Relaxed crystal structures

Na2CaCl4 (Imma), relaxed in r2SCAN+rVV10:
{"group": "Imma", "cell": {"a": 8.178, "b": 7.995, "c": 11.438}, "sites": [["Na", "4e", 0, 0.25, 0.1138], ["Na", "4b", 0, 0, 0.5], ["Ca", "4d", 0.25, 0.25, 0.75], ["Cl", "8h", 0, 0.5195, 0.2536], ["Cl", "8i", 0.2678, 0.25, 0.9857]]}

Na2HgCl4 (Pbam), relaxed in r2SCAN+rVV10:
{"group": "Pbam", "cell": {"a": 7.047, "b": 11.636, "c": 3.997}, "sites": [["Hg", "2a", 0, 0, 0], ["Na", "4h", 0.0945, 0.3172, 0.5], ["Cl", "4h", 0.2548, 0.0464, 0.5], ["Cl", "4g", 0.376, 0.2922, 0]]}

Na2PbCl4 (Pbam), relaxed in r2SCAN+rVV10:
{"group": "Pbam", "cell": {"a": 7.199, "b": 12.262, "c": 4.103}, "sites": [["Pb", "2a", 0, 0, 0], ["Na", "4h", 0.0782, 0.3166, 0.5], ["Cl", "4h", 0.2706, 0.0385, 0.5], ["Cl", "4g", 0.3529, 0.2823, 0]]}

Na2CaCl4 (Pbam), relaxed in r2SCAN+rVV10:
{"group": "Pbam", "cell": {"a": 6.987, "b": 12.127, "c": 3.995}, "sites": [["Ca", "2a", 0, 0, 0], ["Na", "4h", 0.0796, 0.3173, 0.5], ["Cl", "4h", 0.2546, 0.0422, 0.5], ["Cl", "4g", 0.3627, 0.2917, 0]]}

Na2SrCl4 (Pbam), relaxed in r2SCAN+rVV10:
{"group": "Pbam", "cell": {"a": 7.123, "b": 12.233, "c": 4.175}, "sites": [["Sr", "2a", 0, 0, 0], ["Na", "4h", 0.0729, 0.318, 0.5], ["Cl", "4h", 0.2642, 0.0385, 0.5], ["Cl", "4g", 0.3478, 0.2833, 0]]}

Na2PdCl4 (P21/c), relaxed in r2SCAN+rVV10:
{"group": "P2_1/c", "cell": {"a": 4.058, "b": 10.978, "c": 7.017, "beta": 94.01}, "sites": [["Pd", "2a", 0, 0, 0], ["Na", "4e", 0.4333, 0.315, 0.132], ["Cl", "4e", 0.364, 0.0497, 0.2601], ["Cl", "4e", -0.0586, 0.2972, 0.4137]]}

Na2CaCl4 (Pbam), relaxed in PBEsol:
{"group": "Pbam", "cell": {"a": 7.003, "b": 12.138, "c": 4.01}, "sites": [["Ca", "2a", 0, 0, 0], ["Na", "4h", 0.0805, 0.3174, 0.5], ["Cl", "4h", 0.2516, 0.0413, 0.5], ["Cl", "4g", 0.3641, 0.2925, 0]]}
